Relaxed point defects in NdCu3Ru4O12 (Im-3)

Each is one defect in a periodic cell, named by the atoms that it adds and removes. Nearby atoms may have rearranged, and its site needn't be the most stable one. Unless it was free, the lattice is the bulk crystal's, which may come from another functional.

One O vacancy (Cu12Nd4O47Ru16, net moment 16 μB), relaxed in r2SCAN:
79
Lattice="7.4551 7.4551 0 0 -7.4551 7.4551 7.4551 0 -7.4551" pbc="T T T"
O 11.174 2.476 -5.993
O 11.179 5.003 -5.998
Ru 9.272 1.826 -5.557
Ru 13.053 5.61 -5.596
O 7.455 -1.094 -5.276
O 8.884 3.719 -5
O 13.473 3.737 -5.001
Cu 7.455 0.191 -3.9
Cu 3.744 -0.001 -3.721
Cu 11.166 -0.001 -3.721
O 9.858 1.414 -3.719
O 12.422 1.466 -3.725
Cu 7.455 3.715 -3.726
Nd 11.183 3.731 -3.742
O 9.915 6.018 -3.73
O 12.474 6.007 -3.733
O 8.914 3.727 -2.451
O 7.455 1.344 -2.384
O 13.472 3.728 -2.447
O 7.455 -1.246 -2.28
Ru 5.613 -1.861 -1.865
Ru 9.297 -1.861 -1.865
Ru 5.592 1.867 -1.859
Ru 9.318 1.867 -1.859
Ru 13.046 1.867 -1.858
Ru 9.328 5.588 -1.866
O 11.186 2.456 -1.426
O 11.191 5.011 -1.445
O 2.291 0.004 -1.29
O 5.184 0.005 -1.276
O 9.726 0.005 -1.276
O 12.619 0.004 -1.29
O 6.195 -5.209 0.02
O 8.715 -5.209 0.02
Cu 7.455 -3.752 0.016
Cu 3.737 -3.721 0.01
Cu 11.173 -3.721 0.01
O 6.181 -2.299 0
O 8.729 -2.299 0
Cu 3.729 0.004 -0.001
Nd 7.455 0.007 -0.012
Cu 11.182 0.004 -0.001
O 6.187 2.268 0.009
O 8.723 2.268 0.009
Cu 7.455 3.72 0.015
O 6.176 5.167 0.002
O 8.734 5.167 0.002
O 2.27 0.001 1.262
O 5.17 -0.004 1.276
O 9.74 -0.004 1.276
O 12.64 0.001 1.262
O 3.736 -4.979 1.462
O 3.731 -2.452 1.457
Ru 5.638 -5.629 1.898
Ru 5.596 -1.867 1.865
Ru 9.314 -1.867 1.865
Ru 1.857 -1.845 1.859
Ru 5.58 1.858 1.87
Ru 9.33 1.858 1.87
O 7.455 -1.26 2.261
O 7.455 1.299 2.286
O 1.438 -3.718 2.454
O 6.026 -3.737 2.455
O 2.488 -5.989 3.731
O 5.052 -6.041 3.736
Nd 3.728 -3.724 3.713
O 2.437 -1.448 3.722
O 4.996 -1.438 3.725
Cu 7.455 0.005 3.716
Cu 7.455 3.722 3.725
O 1.438 -3.727 5.008
O 5.996 -3.728 5.004
O 7.455 1.288 5.145
O 7.455 -1.279 5.165
Ru 1.864 -5.588 5.597
Ru 5.582 -1.867 5.589
O 3.725 -4.999 6.029
O 3.719 -2.444 6.01
Nd 7.455 -0.006 7.388
